Relaxed structures: GaTaO4

In GaTaO4, one Ta atom in 4 was replaced by Al, Ni or Zn. All runs used one cell of 24 atoms, in which the atoms and the lattice relaxed.

Al substituting for Ta in GaTaO4 (P2/c), 1 in 4, spin-polarized, relaxed in r2SCAN:
24
Lattice="-4.4323 0 -4.9405 4.5938 0 -5.0089 -4.513 -5.5681 0.0342" pbc="T T T"
Ga 0.141 -0.894 -8.706
Ta -2.145 -3.726 -8.612
O -3.373 -4.955 -7.828
O -3.107 -2.107 -7.82
O -1.097 -3.395 -7.008
O -0.973 -0.697 -6.996
Al -2.156 -2.002 -6.201
Ga -4.461 -4.636 -6.14
O -3.214 -3.395 -5.395
O 1.308 -3.397 -5.378
O -3.338 -0.697 -5.407
O 1.044 -0.644 -5.444
O -0.938 -4.955 -4.575
O -1.204 -2.107 -4.583
O -5.515 -4.906 -4.496
O -5.648 -2.135 -4.531
Ta -2.166 -3.726 -3.791
Ga 0.061 -0.924 -3.731
O -3.39 -4.906 -2.898
O -3.257 -2.135 -2.863
O -1.187 -3.397 -2.084
O -0.923 -0.644 -2.018
Ga -4.444 -4.636 -1.254
Ta -2.236 -1.804 -1.227

Al substituting for Ta in GaTaO4 (P2/c), 1 in 4, spin-polarized, relaxed in PBEsol:
24
Lattice="-4.4425 0 -4.9446 4.5871 0 -4.9974 -4.5148 -5.5729 0.0264" pbc="T T T"
Ga 0.127 -0.894 -8.699
Ta -2.127 -3.737 -8.599
O -3.378 -4.949 -7.829
O -3.114 -2.1 -7.823
O -1.103 -3.398 -6.994
O -0.969 -0.693 -7.011
Ga -4.49 -4.674 -6.179
Al -2.167 -1.934 -6.201
O -3.231 -3.398 -5.407
O 1.3 -3.393 -5.355
O -3.365 -0.693 -5.39
O 1.06 -0.643 -5.424
O -0.956 -4.949 -4.572
O -1.22 -2.1 -4.578
O -5.507 -4.908 -4.506
O -5.662 -2.151 -4.535
Ta -2.207 -3.737 -3.802
Ga 0.054 -0.921 -3.728
O -3.414 -4.908 -2.898
O -3.259 -2.151 -2.868
O -1.192 -3.393 -2.101
O -0.952 -0.643 -2.033
Ga -4.432 -4.674 -1.225
Ta -2.239 -1.83 -1.23

Al substituting for Ta in GaTaO4 (P2/c), 1 in 4, spin-polarized, relaxed in r2SCAN+rVV10:
24
Lattice="-4.4177 0 -4.9284 4.5814 0 -4.9989 -4.4996 -5.5549 0.0353" pbc="T T T"
Ga 0.143 -0.894 -8.686
Ta -2.136 -3.719 -8.59
O -3.361 -4.948 -7.805
O -3.099 -2.103 -7.801
O -1.087 -3.382 -6.991
O -0.973 -0.69 -6.983
Al -2.147 -1.992 -6.187
Ga -4.449 -4.626 -6.126
O -3.208 -3.382 -5.383
O 1.303 -3.385 -5.364
O -3.322 -0.69 -5.39
O 1.044 -0.638 -5.429
O -0.934 -4.948 -4.569
O -1.196 -2.103 -4.573
O -5.5 -4.9 -4.487
O -5.625 -2.136 -4.52
Ta -2.159 -3.719 -3.784
Ga 0.061 -0.922 -3.723
O -3.377 -4.9 -2.888
O -3.251 -2.136 -2.855
O -1.18 -3.385 -2.081
O -0.921 -0.638 -2.016
Ga -4.428 -4.626 -1.249
Ta -2.229 -1.797 -1.223

Ni substituting for Ta in GaTaO4 (P2/c), 1 in 4, spin-polarized, relaxed in r2SCAN:
24
Lattice="-4.5001 0 -4.9601 4.5526 0 -4.9293 -4.5264 -5.5237 -0.0154" pbc="T T T"
Ga 0.046 -0.949 -8.653
Ta -2.257 -3.71 -8.575
O -3.495 -4.941 -7.808
O -3.236 -2.106 -7.793
O -1.187 -3.335 -6.971
O -1.105 -0.684 -6.986
Ga -4.579 -4.648 -6.192
Ni -2.23 -1.932 -6.189
O -3.274 -3.335 -5.406
O -3.356 -0.684 -5.391
O 1.252 -3.374 -5.299
O 1.045 -0.597 -5.347
O -0.966 -4.941 -4.57
O -5.721 -2.141 -4.584
O -1.225 -2.106 -4.584
O -5.547 -4.845 -4.527
Ta -2.204 -3.71 -3.802
Ga 0.02 -0.868 -3.709
O -3.467 -4.845 -2.92
O -3.293 -2.141 -2.863
O -1.212 -3.374 -2.118
O -1.005 -0.597 -2.071
Ga -4.434 -4.648 -1.255
Ta -2.257 -1.771 -1.244

Ni substituting for Ta in GaTaO4 (P2/c), 1 in 4, spin-polarized, relaxed in PBEsol:
24
Lattice="-4.5102 0 -4.9628 4.5509 0 -4.9212 -4.5306 -5.5229 -0.0208" pbc="T T T"
Ta -2.268 -3.71 -8.568
Ga 0.036 -0.958 -8.649
O -3.509 -4.945 -7.808
O -3.247 -2.108 -7.789
O -1.197 -3.329 -6.97
O -1.119 -0.681 -6.987
Ga -4.596 -4.652 -6.2
Ni -2.24 -1.918 -6.188
O -3.283 -3.329 -5.405
O -3.361 -0.681 -5.389
O 1.245 -3.366 -5.287
O 1.046 -0.593 -5.339
O -0.971 -4.945 -4.568
O -5.733 -2.152 -4.592
O -1.232 -2.108 -4.587
O -5.555 -4.842 -4.531
Ta -2.211 -3.71 -3.808
Ga 0.015 -0.868 -3.707
O -3.476 -4.842 -2.924
O -3.297 -2.152 -2.862
O -1.215 -3.366 -2.126
O -1.015 -0.593 -2.074
Ga -4.435 -4.652 -1.255
Ta -2.26 -1.775 -1.246

Ni substituting for Ta in GaTaO4 (P2/c), 1 in 4, spin-polarized, relaxed in r2SCAN+rVV10:
24
Lattice="-4.4832 0 -4.9443 4.5434 0 -4.9207 -4.5133 -5.5076 -0.0118" pbc="T T T"
Ta -2.243 -3.703 -8.55
Ga 0.053 -0.948 -8.632
O -3.478 -4.933 -7.783
O -3.223 -2.1 -7.77
O -1.174 -3.321 -6.95
O -1.101 -0.678 -6.971
Ga -4.561 -4.632 -6.173
Ni -2.219 -1.922 -6.172
O -3.264 -3.321 -5.393
O -3.337 -0.678 -5.372
O 1.248 -3.36 -5.285
O 1.048 -0.59 -5.331
O -0.959 -4.933 -4.56
O -5.696 -2.142 -4.568
O -1.215 -2.1 -4.573
O -5.528 -4.836 -4.514
Ta -2.195 -3.703 -3.793
Ga 0.023 -0.869 -3.699
O -3.453 -4.836 -2.908
O -3.285 -2.142 -2.854
O -1.203 -3.36 -2.113
O -1.003 -0.59 -2.068
Ga -4.42 -4.632 -1.249
Ta -2.249 -1.762 -1.239

Zn substituting for Ta in GaTaO4 (P2/c), 1 in 4, spin-polarized, relaxed in r2SCAN:
24
Lattice="-4.4411 0 -4.9625 4.6311 0 -5.0569 -4.5361 -5.6203 0.0472" pbc="T T T"
Ga 0.166 -0.888 -8.767
Ta -2.11 -3.765 -8.659
O -3.173 -2.176 -7.952
O -3.345 -4.981 -7.88
O -1.024 -3.493 -7.116
O -0.902 -0.622 -7.104
Ga -4.472 -4.691 -6.194
Zn -2.149 -1.94 -6.239
O 1.052 -0.67 -5.51
O -3.274 -3.493 -5.361
O 1.352 -3.433 -5.438
O -3.396 -0.622 -5.373
O -0.953 -4.981 -4.597
O -5.548 -4.984 -4.53
O -1.126 -2.176 -4.525
O -5.677 -2.14 -4.533
Ta -2.189 -3.765 -3.818
Ga 0.071 -0.871 -3.757
O -3.381 -4.984 -2.89
O -3.252 -2.14 -2.887
O -1.21 -3.433 -2.077
O -0.91 -0.67 -2.005
Ga -4.457 -4.691 -1.227
Ta -2.244 -1.833 -1.229

Zn substituting for Ta in GaTaO4 (P2/c), 1 in 4, spin-polarized, relaxed in PBEsol:
24
Lattice="-4.4496 0 -4.9648 4.6245 0 -5.0454 -4.5371 -5.6284 0.0403" pbc="T T T"
Ga 0.153 -0.885 -8.759
Ta -2.114 -3.761 -8.632
O -3.353 -4.98 -7.866
O -3.172 -2.178 -7.948
O -1.016 -3.511 -7.101
O -0.909 -0.611 -7.123
Ga -4.505 -4.726 -6.216
Zn -2.159 -1.879 -6.236
O 1.058 -0.678 -5.487
O -3.302 -3.511 -5.371
O 1.349 -3.431 -5.42
O -3.409 -0.611 -5.349
O -0.965 -4.98 -4.607
O -5.553 -4.988 -4.53
O -5.687 -2.156 -4.538
O -1.146 -2.178 -4.524
Ta -2.204 -3.761 -3.841
Ga 0.066 -0.883 -3.754
O -3.39 -4.988 -2.897
O -3.256 -2.156 -2.889
O -1.218 -3.431 -2.088
O -0.927 -0.678 -2.02
Ga -4.438 -4.726 -1.211
Ta -2.247 -1.856 -1.231

Zn substituting for Ta in GaTaO4 (P2/c), 1 in 4, spin-polarized, relaxed in r2SCAN+rVV10:
24
Lattice="-4.424 0 -4.9461 4.6177 0 -5.0441 -4.5209 -5.6063 0.049" pbc="T T T"
Ga 0.17 -0.889 -8.741
Ta -2.099 -3.757 -8.632
O -3.16 -2.173 -7.922
O -3.33 -4.976 -7.85
O -1.011 -3.477 -7.094
O -0.907 -0.617 -7.087
Ga -4.457 -4.678 -6.175
Zn -2.139 -1.935 -6.219
O 1.05 -0.664 -5.489
O 1.346 -3.42 -5.42
O -3.372 -0.617 -5.352
O -3.268 -3.477 -5.345
O -0.949 -4.976 -4.589
O -5.533 -4.977 -4.518
O -1.118 -2.173 -4.517
O -5.652 -2.141 -4.518
Ta -2.18 -3.757 -3.807
Ga 0.073 -0.87 -3.746
O -3.364 -4.977 -2.876
O -3.245 -2.141 -2.877
O -1.201 -3.42 -2.073
O -0.905 -0.664 -2.003
Ga -4.44 -4.678 -1.219
Ta -2.236 -1.824 -1.224
